Relaxed structures from a DFT study of these cases:
- the sublimation In2(NMe2)4(Me)2(s) → In2(NMe2)4(Me)2(g); molecular crystal, 4 formula units per primitive cell, hypothetical packing copied from the Ga analogue, an ordered model of a disordered crystal
- the sublimation 1/2 In2(NMe2)4(Me)2(s) → InC5H15N2(g); molecular crystal, 4 formula units per primitive cell, hypothetical packing copied from the Ga analogue, an ordered model of a disordered crystal
- solid In2(NMe2)4(Me)2; molecular crystal, 4 formula units per primitive cell, hypothetical packing copied from the Ga analogue, an ordered model of a disordered crystal
- gaseous In2(NMe2)4(Me)2; 4 formula units per primitive cell, hypothetical packing copied from the Ga analogue, an ordered model of a disordered crystal
- gaseous InC5H15N2, the monomer of In2(NMe2)4(Me)2; 4 formula units per primitive cell, hypothetical packing copied from the Ga analogue, an ordered model of a disordered crystal

They can include metastable forms, forms that only their symmetry keeps from distorting, and reference structures, such as a clean host or a free molecule. Many lattices were held, and may come from another functional.

The crystal (InC5H15N2), relaxed in rev-vdW-DF2 with the lattice free:
{"group": "P2_1/c", "cell": {"a": 8.74, "b": 15.636, "c": 14.834, "beta": 123.23}, "sites": [["C", "4e", 0.067, 0.2085, 0.8124], ["C", "4e", 0.1057, 0.1253, 0.0577], ["C", "4e", 0.1507, 0.5151, 0.8467], ["C", "4e", 0.1783, 0.5961, 0.0887], ["C", "4e", 0.2442, 0.5257, 0.4076], ["C", "4e", 0.2792, 0.245, 0.1679], ["C", "4e", 0.3251, 0.7119, 0.0605], ["C", "4e", 0.3258, 0.0988, 0.4697], ["C", "4e", 0.3787, 0.6492, 0.3833], ["C", "4e", 0.4066, 0.5588, 0.7232], ["H", "4e", 0.01, 0.6669, 0.4996], ["H", "4e", 0.0344, 0.5102, 0.8567], ["H", "4e", 0.0499, 0.0617, 0.0557], ["H", "4e", 0.0576, 0.6905, 0.6908], ["H", "4e", 0.0597, 0.5979, 0.0031], ["H", "4e", 0.0947, 0.1604, 0.769], ["H", "4e", 0.0986, 0.5422, 0.7665], ["H", "4e", 0.12, 0.0014, 0.8983], ["H", "4e", 0.1381, 0.636, 0.1352], ["H", "4e", 0.1685, 0.2102, 0.6125], ["H", "4e", 0.1826, 0.2096, 0.8971], ["H", "4e", 0.192, 0.5295, 0.1167], ["H", "4e", 0.1973, 0.1186, 0.0282], ["H", "4e", 0.2136, 0.7171, 0.9734], ["H", "4e", 0.2276, 0.1036, 0.4947], ["H", "4e", 0.2501, 0.5605, 0.9086], ["H", "4e", 0.2821, 0.0171, 0.8623], ["H", "4e", 0.2908, 0.7413, 0.6038], ["H", "4e", 0.2935, 0.5638, 0.6381], ["H", "4e", 0.3534, 0.2269, 0.7492], ["H", "4e", 0.3561, 0.52, 0.4941], ["H", "4e", 0.3571, 0.7167, 0.357], ["H", "4e", 0.3753, 0.2408, 0.1415], ["H", "4e", 0.3887, 0.1621, 0.48], ["H", "4e", 0.3908, 0.6088, 0.7697], ["H", "4e", 0.4229, 0.614, 0.3354], ["H", "4e", 0.435, 0.0539, 0.5259], ["H", "4e", 0.4513, 0.7347, 0.0685], ["H", "4e", 0.464, 0.0691, 0.7713], ["H", "4e", 0.4976, 0.6474, 0.4687], ["In", "4e", 0.0359, 0.1669, 0.2403], ["In", "4e", 0.41, 0.0665, 0.2882], ["N", "4e", 0.2044, 0.1605, 0.1675], ["N", "4e", 0.2171, 0.6137, 0.3723], ["N", "4e", 0.2354, 0.0691, 0.3576], ["N", "4e", 0.3435, 0.6252, 0.0987]]}

A free molecule (10 C, 30 H, 2 In and 4 N atoms), relaxed in rev-vdW-DF2:
46
pbc="F F F"
H 3.452 3.01 2.514
H 2 2.483 3.404
H 1.943 3.953 2.388
H 3.513 2.72 0.045
H 2.004 3.654 -0.13
H 2.109 1.992 -0.773
H -3.106 -2.811 -3.198
H -1.561 -3.677 -2.981
H -1.584 -2.059 -3.742
H -3.568 -2.979 -0.791
H -2.41 -2.303 0.378
H -2.024 -3.818 -0.483
H -1.39 3.119 0.095
H -1.918 2.391 -1.447
H -0.176 2.549 -1.082
H -2.815 1.516 1.234
H -2.514 -0.234 1.073
H -3.261 0.662 -0.274
H 1.407 -2.518 1.818
H 0.858 -3.22 0.269
H -0.302 -2.372 1.325
H 2.68 -0.159 -0.693
H 2.641 -1.94 -0.838
H 3.123 -1.173 0.702
H -0.863 0.953 3.949
H 0.481 -0.206 4.143
H -1.044 -0.728 3.374
H 1.213 -0.543 -3.637
H 1.264 1.062 -2.856
H -0.136 0.604 -3.864
N 1.953 2.087 1.331
N -1.89 -2.022 -1.651
C 2.346 2.915 2.451
C 2.404 2.633 0.074
C -2.034 -2.667 -2.941
C -2.486 -2.809 -0.597
C -1.159 2.326 -0.643
C -2.502 0.721 0.529
C 0.733 -2.358 0.954
C 2.435 -1.088 -0.161
C -0.34 0.108 3.483
C 0.607 0.231 -3.147
N -1.162 0.995 -0.015
N 1.029 -1.086 0.275
In 0.445 0.687 1.546
In -0.397 -0.603 -1.412

A free molecule (10 C, 30 H, 2 In and 4 N atoms), relaxed in rev-vdW-DF2:
46
pbc="F F F"
H 3.804 -2.282 -2.679
H 2.884 -1.019 -3.538
H 2.282 -2.702 -3.51
H 2.907 -3.155 -0.518
H 1.378 -3.6 -1.32
H 1.363 -2.509 0.093
H -3.412 2.475 1.164
H -1.721 2.851 0.734
H -2.387 3.409 2.286
H -2.744 1.807 4.105
H -2.397 0.08 3.829
H -3.819 0.842 3.06
H -1.633 -1.884 -2.327
H -2.57 -1.991 -0.811
H -0.853 -2.491 -0.842
H -1.831 1.604 -1.197
H -3.139 0.418 -0.953
H -2.251 0.463 -2.503
H 0.364 2.716 0.15
H 2.136 2.698 0.344
H 1.073 2.608 1.782
H 2.394 -0.826 1.234
H 2.361 0.543 2.386
H 3.297 0.664 0.869
H 0.716 1.412 -3.939
H 2.096 2.108 -3.045
H 0.428 2.593 -2.631
H -1.024 -2.029 3.299
H 0.63 -2.129 2.636
H -0.736 -2.853 1.743
N 2.055 -1.602 -1.686
N -1.915 1.349 2.209
C 2.778 -1.912 -2.9
C 1.916 -2.754 -0.828
C -2.376 2.559 1.568
C -2.752 1.001 3.339
C -1.571 -1.754 -1.228
C -2.14 0.569 -1.406
C 1.188 2.277 0.732
C 2.362 0.269 1.313
C 1.06 1.756 -2.954
C -0.43 -2.009 2.375
N -1.156 -0.388 -0.876
N 1.179 0.809 0.624
In 0.951 0.137 -1.517
In -0.747 -0.128 1.337

A free molecule (5 C, 15 H, 1 In and 2 N atoms), relaxed in rev-vdW-DF2:
23
pbc="F F F"
H -3.027 -1.335 1.569
H -1.474 -1.595 2.408
H -2.127 -2.855 1.324
H -2.937 -0.924 -0.987
H -2.101 -2.496 -1.082
H -1.328 -1.043 -1.76
H 2.226 2.869 -1.033
H 2.912 1.4 -1.776
H 2.842 1.551 0
H -0.806 1.057 -2.036
H 0.685 1.035 -3.023
H 0.136 2.551 -2.261
H 1.158 -0.941 3.102
H 1.228 0.847 3.108
H 2.53 -0.094 2.327
N -1.285 -1.168 0.347
N 0.98 1.151 -0.913
In 0.371 -0.008 0.658
C -2.005 -1.758 1.457
C -1.938 -1.408 -0.922
C 2.291 1.765 -0.929
C 0.217 1.453 -2.105
C 1.452 -0.056 2.526

A free molecule (5 C, 15 H, 1 In and 2 N atoms), relaxed in rev-vdW-DF2:
23
pbc="F F F"
H 0.394 1.071 -3.051
H 1.428 1.18 -1.597
H 0.532 2.61 -2.161
H -2.156 1.285 -2.681
H -1.866 2.783 -1.758
H -2.728 1.417 -0.997
H 2.327 -1.3 2.551
H 1.613 -2.818 1.944
H 0.582 -1.609 2.756
H 1.963 -0.876 -1.15
H 2.468 -2.353 -0.296
H 3.167 -0.779 0.168
H -2.922 -0.99 1.509
H -2.81 0.768 1.823
H -1.899 -0.388 2.844
N -0.642 1.144 -1.186
N 1.149 -1.099 0.785
In -0.577 -0.047 0.475
C 0.474 1.508 -2.031
C -1.898 1.676 -1.673
C 1.426 -1.729 2.06
C 2.228 -1.276 -0.162
C -2.255 -0.178 1.827
